Relaxed structures from a DFT study of the ligand transfer F* + SOCl2 → Cl* + SOFCl, which hands Cl to a top In atom (originally bonded to 3 O and 3 F) on fluorinated bixbyite In2O3(111), with 3.4 F per nm²

They can include metastable forms and reference structures, such as a clean host or a free molecule. Learned potentials proposed many of the starting structures, and made any amorphous part.

A slab (Cl2F12In48O67S), relaxed in r2SCAN+rVV10 with the first 43 atoms held:
130
Lattice="14.3236 0 0 -7.1618 12.4046 0 0 0 25" pbc="T T F"
F 4.151 0.143 6.001
F 12.12 3.526 6
F 5.206 8.733 6
F -0.077 6.39 6.285
F 1.662 9.144 6.285
F -1.592 9.274 6.285
O 3.451 6.006 6.653
O -3.689 6.41 6.653
O 0.23 12.391 6.653
O 8.844 3.03 6.839
O 5.36 3.228 6.839
O 7.274 6.145 6.839
O 10.521 0.148 6.889
O 2.026 3.216 6.889
O 8.93 9.039 6.889
In -1.907 5.341 7.19
In 3.485 8.084 7.189
In -1.586 11.382 7.19
In 3.672 1.929 7.34
In 7.034 1.99 7.258
In 10.812 2.217 7.339
In 9.079 5.097 7.258
In 5.366 5.315 7.258
In 6.993 8.256 7.339
In -0.003 8.269 7.433
In 1.715 5.209 7.535
In -3.512 8.311 7.536
In 1.789 11.287 7.535
In 0.351 2.24 7.654
In -5.401 10.977 7.654
In 5.042 11.591 7.654
O 1.878 0.639 7.798
O 12.827 1.309 7.797
O 6.772 10.455 7.797
O -0.246 4.362 8.107
O 3.502 10.012 8.106
O -3.265 10.432 8.107
O 5.278 0.785 8.201
O 11.001 4.179 8.202
O 5.2 7.438 8.201
O -1.668 7.31 8.318
O 1.661 7.307 8.317
O -0.001 10.191 8.318
O 7.311 2.249 9.329
O 5.45 4.943 9.327
O 8.714 5.207 9.327
O 10.554 1.845 9.536
O 3.477 2.337 9.535
O 7.446 8.218 9.534
O 1.93 4.874 9.711
O -3.912 8.291 9.704
O 1.972 11.641 9.709
O 0.295 2.026 9.836
O -5.562 11.136 9.833
O 5.258 11.648 9.835
In 2.057 0.864 10.151
In 5.417 1.288 10.206
In 12.54 1.351 10.151
In 10.496 4.05 10.208
In 5.573 7.066 10.201
In 6.88 10.185 10.152
In 0 4.145 10.326
In -3.58 10.33 10.311
In 3.571 10.33 10.315
In 7.159 4.133 10.369
In 8.757 1.204 10.462
In 3.821 4.211 10.457
In 1.778 6.923 10.476
In 8.901 6.982 10.457
In -2.06 7.395 10.474
In 0.274 10.488 10.474
O -0.29 6.253 10.813
O 1.902 9.017 10.799
O -1.609 9.531 10.783
O -1.923 3.392 10.927
O 5.184 9.039 10.93
O -3.263 12.371 10.931
O 6.876 0.057 11.116
O 10.834 5.937 11.113
O 3.767 6.417 11.102
O 5.589 3.046 11.38
O 8.887 3.326 11.382
O 6.991 6.032 11.38
O 1.661 0.961 12.295
O 12.651 0.956 12.299
O 7.166 10.478 12.297
O 9.124 0.842 12.464
O 0.251 3.936 12.547
O 3.315 4.082 12.465
O 9.02 7.479 12.459
O -3.887 10.212 12.516
O 3.626 10.655 12.527
O -1.883 7.628 12.822
O 0.374 10.231 12.769
O 1.511 6.957 12.853
In -0.374 6.039 13.021
In 2.106 9.094 13.002
In -1.757 9.688 12.971
In -1.72 3.051 13.095
In 5.372 9.398 13.096
In -3.662 12.341 13.097
In 7.158 12.401 13.166
In 7.325 0.01 13.307
In 3.555 6.053 13.266
In 10.631 6.342 13.315
In 10.836 0.175 13.446
In 1.894 2.905 13.437
In 8.745 9.295 13.445
In 8.961 2.953 13.462
In 5.241 3.155 13.46
In 7.284 6.284 13.458
O -2.077 5.031 13.704
O 3.82 8.112 13.733
O -1.777 11.621 13.752
O 7.053 2.11 13.873
O 8.949 5.047 13.877
O 5.473 5.225 13.872
O 3.668 1.836 14
O 10.885 2.239 14.019
O 6.926 8.304 14.013
F 0.067 1.868 14.337
F -5.558 11.411 14.326
F 5.499 11.507 14.33
F -4.154 8.132 14.644
F 1.937 11.902 14.642
F 2.253 4.699 14.717
O 0.037 6.454 15.366
S 1.384 6.889 15.718
Cl 1.246 9.046 15.765
Cl 1.555 6.556 17.727

A slab (Cl2F12In48O67S), relaxed in r2SCAN+rVV10 with the first 43 atoms held:
130
Lattice="14.3236 0 0 -7.1618 12.4046 0 0 0 25" pbc="T T F"
F 4.151 0.143 6.001
F 12.12 3.526 6
F 5.206 8.733 6
F -0.077 6.39 6.285
F 1.662 9.144 6.285
F -1.592 9.274 6.285
O 3.451 6.006 6.653
O -3.689 6.41 6.653
O 0.23 12.391 6.653
O 8.844 3.03 6.839
O 5.36 3.228 6.839
O 7.274 6.145 6.839
O 10.521 0.148 6.889
O 2.026 3.216 6.889
O 8.93 9.039 6.889
In -1.907 5.341 7.19
In 3.485 8.084 7.189
In -1.586 11.382 7.19
In 3.672 1.929 7.34
In 7.034 1.99 7.258
In 10.812 2.217 7.339
In 9.079 5.097 7.258
In 5.366 5.315 7.258
In 6.993 8.256 7.339
In -0.003 8.269 7.433
In 1.715 5.209 7.535
In -3.512 8.311 7.536
In 1.789 11.287 7.535
In 0.351 2.24 7.654
In -5.401 10.977 7.654
In 5.042 11.591 7.654
O 1.878 0.639 7.798
O 12.827 1.309 7.797
O 6.772 10.455 7.797
O -0.246 4.362 8.107
O 3.502 10.012 8.106
O -3.265 10.432 8.107
O 5.278 0.785 8.201
O 11.001 4.179 8.202
O 5.2 7.438 8.201
O -1.668 7.31 8.318
O 1.661 7.307 8.317
O -0.001 10.191 8.318
O 7.311 2.249 9.327
O 5.449 4.945 9.328
O 8.714 5.21 9.326
O 10.557 1.845 9.532
O 3.479 2.338 9.535
O 7.443 8.22 9.536
O 1.934 4.871 9.704
O -3.91 8.294 9.709
O 1.969 11.641 9.709
O 0.293 2.02 9.834
O -5.558 11.135 9.836
O 5.257 11.649 9.836
In 2.059 0.865 10.154
In 5.416 1.291 10.204
In 12.54 1.351 10.154
In 10.495 4.05 10.207
In 5.562 7.066 10.208
In 6.88 10.186 10.153
In 0.001 4.138 10.312
In -3.573 10.333 10.318
In 3.569 10.336 10.32
In 7.159 4.136 10.368
In 8.76 1.207 10.453
In 3.822 4.216 10.459
In 1.78 6.922 10.471
In 8.898 6.983 10.46
In -2.064 7.397 10.475
In 0.27 10.487 10.477
O -0.294 6.245 10.782
O 1.888 9.027 10.803
O -1.601 9.542 10.803
O -1.926 3.394 10.932
O 5.178 9.043 10.931
O -3.26 12.375 10.933
O 6.879 0.053 11.113
O 10.83 5.928 11.117
O 3.759 6.419 11.118
O 5.598 3.041 11.379
O 8.885 3.327 11.377
O 6.991 6.034 11.38
O 1.664 0.967 12.299
O 12.653 0.958 12.299
O 7.165 10.48 12.298
O 9.134 0.846 12.452
O 0.256 3.931 12.518
O 3.331 4.073 12.46
O 9.022 7.484 12.46
O -3.879 10.221 12.532
O 3.621 10.656 12.539
O 1.49 6.962 12.819
O -1.893 7.608 12.771
O 0.379 10.228 12.855
In -0.358 6.038 12.97
In 2.109 9.071 12.996
In -1.772 9.673 13.01
In -1.704 3.061 13.099
In 5.369 9.395 13.097
In -3.659 12.358 13.099
In -0.001 0 13.167
In 7.324 0.044 13.284
In 3.507 6.038 13.312
In 10.646 6.346 13.312
In 10.842 0.187 13.444
In 1.897 2.924 13.445
In 8.746 9.298 13.445
In 8.967 2.965 13.457
In 5.239 3.167 13.458
In 7.28 6.286 13.459
O 3.819 8.103 13.731
O -2.022 5.054 13.75
O -1.769 11.653 13.751
O 7.06 2.129 13.871
O 8.963 5.057 13.874
O 5.469 5.232 13.876
O 3.667 1.847 14.014
O 10.893 2.259 14.007
O 6.927 8.308 14.016
F 0.058 1.885 14.33
F -5.564 11.414 14.332
F 5.499 11.52 14.334
F 2.191 4.748 14.645
F -4.14 8.137 14.635
F 1.931 11.999 14.676
O -1.147 9.15 15.323
S -0.163 10.102 15.827
Cl 1.664 9.017 15.863
Cl -0.472 10.218 17.849

A slab (Cl2F12In48O67S), relaxed in r2SCAN+rVV10 with the first 43 atoms held:
130
Lattice="14.3236 0 0 -7.1618 12.4046 0 0 0 25" pbc="T T F"
F 4.151 0.143 6.001
F 12.12 3.526 6
F 5.206 8.733 6
F -0.077 6.39 6.285
F 1.662 9.144 6.285
F -1.592 9.274 6.285
O 3.451 6.006 6.653
O -3.689 6.41 6.653
O 0.23 12.391 6.653
O 8.844 3.03 6.839
O 5.36 3.228 6.839
O 7.274 6.145 6.839
O 10.521 0.148 6.889
O 2.026 3.216 6.889
O 8.93 9.039 6.889
In -1.907 5.341 7.19
In 3.485 8.084 7.189
In -1.586 11.382 7.19
In 3.672 1.929 7.34
In 7.034 1.99 7.258
In 10.812 2.217 7.339
In 9.079 5.097 7.258
In 5.366 5.315 7.258
In 6.993 8.256 7.339
In -0.003 8.269 7.433
In 1.715 5.209 7.535
In -3.512 8.311 7.536
In 1.789 11.287 7.535
In 0.351 2.24 7.654
In -5.401 10.977 7.654
In 5.042 11.591 7.654
O 1.878 0.639 7.798
O 12.827 1.309 7.797
O 6.772 10.455 7.797
O -0.246 4.362 8.107
O 3.502 10.012 8.106
O -3.265 10.432 8.107
O 5.278 0.785 8.201
O 11.001 4.179 8.202
O 5.2 7.438 8.201
O -1.668 7.31 8.318
O 1.661 7.307 8.317
O -0.001 10.191 8.318
O 7.309 2.255 9.325
O 5.445 4.948 9.33
O 8.72 5.215 9.329
O 10.55 1.845 9.53
O 3.478 2.341 9.538
O 7.444 8.217 9.534
O 1.938 4.876 9.708
O -3.91 8.288 9.708
O 1.967 11.642 9.706
O 0.292 2.02 9.832
O -5.559 11.136 9.83
O 5.255 11.648 9.834
In 6.88 10.186 10.135
In 2.059 0.866 10.15
In 5.415 1.29 10.207
In 12.535 1.351 10.15
In 10.494 4.055 10.208
In 5.558 7.061 10.209
In -0.001 4.141 10.31
In -3.581 10.33 10.311
In 3.563 10.335 10.315
In 7.158 4.138 10.367
In 8.752 1.208 10.454
In 3.823 4.216 10.474
In 1.795 6.922 10.479
In 8.899 6.986 10.466
In -2.054 7.396 10.475
In 0.27 10.49 10.476
O -0.283 6.254 10.802
O 1.896 9.02 10.808
O -1.608 9.53 10.787
O -1.932 3.393 10.925
O 5.178 9.043 10.917
O -3.263 12.37 10.929
O 6.874 0.057 11.117
O 10.845 5.937 11.13
O 3.767 6.414 11.149
O 5.596 3.045 11.379
O 8.884 3.334 11.377
O 6.997 6.038 11.377
O 12.647 0.949 12.294
O 1.66 0.953 12.294
O 7.176 10.477 12.28
O 9.126 0.85 12.449
O 0.248 3.917 12.496
O 3.328 4.061 12.478
O 9.025 7.479 12.47
O -3.887 10.212 12.519
O 3.615 10.653 12.529
O 1.518 6.964 12.845
O -1.856 7.627 12.835
O 0.369 10.237 12.792
In -0.328 6.024 12.991
In 2.089 9.091 13.013
In -1.758 9.692 12.974
In -1.707 3.061 13.092
In 5.391 9.425 13.056
In -3.658 12.342 13.097
In 7.156 12.399 13.16
In 7.329 0.019 13.313
In 10.655 6.346 13.324
In 10.835 0.189 13.434
In 1.883 2.894 13.434
In 3.489 6.005 13.359
In 8.961 2.959 13.457
In 5.241 3.15 13.461
In 7.281 6.279 13.456
In 8.748 9.293 13.452
O -2.012 5.055 13.748
O 3.851 8.122 13.723
O -1.775 11.626 13.752
O 7.059 2.116 13.871
O 8.967 5.055 13.874
O 5.472 5.221 13.867
O 3.668 1.828 14.002
O 10.893 2.261 13.999
O 6.914 8.309 14.017
F 0.042 1.869 14.321
F -5.576 11.399 14.328
F 5.501 11.486 14.319
F 2.051 4.688 14.61
F -4.136 8.138 14.645
F 1.948 11.984 14.647
Cl 1.729 8.981 15.749
O 3.559 6.617 15.911
S 3.718 8.044 16.084
Cl 3.658 8.28 18.17

A slab (ClF11In48O66), relaxed in r2SCAN+rVV10 with the first 43 atoms held:
126
Lattice="14.3236 0 0 -7.1618 12.4046 0 0 0 25" pbc="T T F"
F 4.151 0.143 6.001
F 12.12 3.526 6
F 5.206 8.733 6
F -0.077 6.39 6.285
F 1.662 9.144 6.285
F -1.592 9.274 6.285
O 3.451 6.006 6.653
O -3.689 6.41 6.653
O 0.23 12.391 6.653
O 8.844 3.03 6.839
O 5.36 3.228 6.839
O 7.274 6.145 6.839
O 10.521 0.148 6.889
O 2.026 3.216 6.889
O 8.93 9.039 6.889
In -1.907 5.341 7.19
In 3.485 8.084 7.189
In -1.586 11.382 7.19
In 3.672 1.929 7.34
In 7.034 1.99 7.258
In 10.812 2.217 7.339
In 9.079 5.097 7.258
In 5.366 5.315 7.258
In 6.993 8.256 7.339
In -0.003 8.269 7.433
In 1.715 5.209 7.535
In -3.512 8.311 7.536
In 1.789 11.287 7.535
In 0.351 2.24 7.654
In -5.401 10.977 7.654
In 5.042 11.591 7.654
O 1.878 0.639 7.798
O 12.827 1.309 7.797
O 6.772 10.455 7.797
O -0.246 4.362 8.107
O 3.502 10.012 8.106
O -3.265 10.432 8.107
O 5.278 0.785 8.201
O 11.001 4.179 8.202
O 5.2 7.438 8.201
O -1.668 7.31 8.318
O 1.661 7.307 8.317
O -0.001 10.191 8.318
O 7.31 2.254 9.326
O 5.471 4.971 9.342
O 8.729 5.23 9.335
O 10.563 1.826 9.55
O 3.463 2.333 9.56
O 7.464 8.245 9.586
O 1.948 4.882 9.693
O -3.916 8.271 9.712
O 1.952 11.653 9.684
O 0.287 2.011 9.844
O -5.566 11.14 9.843
O 5.245 11.658 9.83
In 2.025 0.867 10.24
In 5.397 1.295 10.215
In 12.553 1.325 10.224
In 10.491 3.997 10.191
In 5.588 7.088 10.219
In 6.863 10.233 10.171
In -0.003 4.142 10.294
In -3.561 10.343 10.279
In 3.551 10.327 10.286
In 7.174 4.147 10.365
In -2.058 7.397 10.45
In 8.741 1.196 10.455
In 3.832 4.225 10.461
In 1.787 6.916 10.463
In 8.915 6.992 10.525
In 0.274 10.488 10.457
O 1.869 9.011 10.747
O -0.311 6.266 10.768
O -1.588 9.503 10.753
O 5.193 9.064 10.935
O -1.932 3.368 10.958
O -3.287 12.383 10.966
O 6.848 0.037 11.113
O 10.843 5.898 11.08
O 3.783 6.438 11.119
O 5.614 3.06 11.373
O 8.882 3.333 11.385
O 7.075 6.08 11.399
O 7.097 10.625 12.347
O 1.604 0.929 12.426
O 12.696 0.913 12.407
O 0.321 4.003 12.408
O -3.854 10.101 12.396
O 3.501 10.665 12.407
O 9.084 0.837 12.455
O 3.361 4.099 12.467
O 9.193 7.468 12.666
O 1.495 6.986 12.787
O 0.345 10.194 12.792
O -1.911 7.579 12.885
In 2.085 9.087 12.942
In -1.759 9.66 12.92
In -0.316 6.016 12.953
In -1.672 3.011 13.12
In 5.289 9.443 13.101
In -3.675 12.339 13.141
In 10.703 6.086 13.199
In 8.627 9.408 13.197
In 3.513 6.07 13.316
In 0.129 12.394 13.315
In 10.791 0.153 13.441
In 1.905 2.963 13.439
In -0.021 0.046 13.543
In 8.933 2.896 13.46
In 5.238 3.171 13.457
In 7.294 6.273 13.492
O 3.765 8.141 13.747
O -1.804 11.579 13.741
O -1.954 4.993 13.77
O 7.026 2.092 13.878
O 8.965 5.002 13.881
O 5.485 5.246 13.871
O 6.92 8.316 13.871
O 3.68 1.863 13.992
O 10.862 2.245 13.98
F 0.016 2.335 14.327
F -5.139 11.156 14.307
F 5.097 11.239 14.325
F 2.181 4.826 14.611
F 1.868 11.894 14.617
Cl 7.18 12.365 15.918
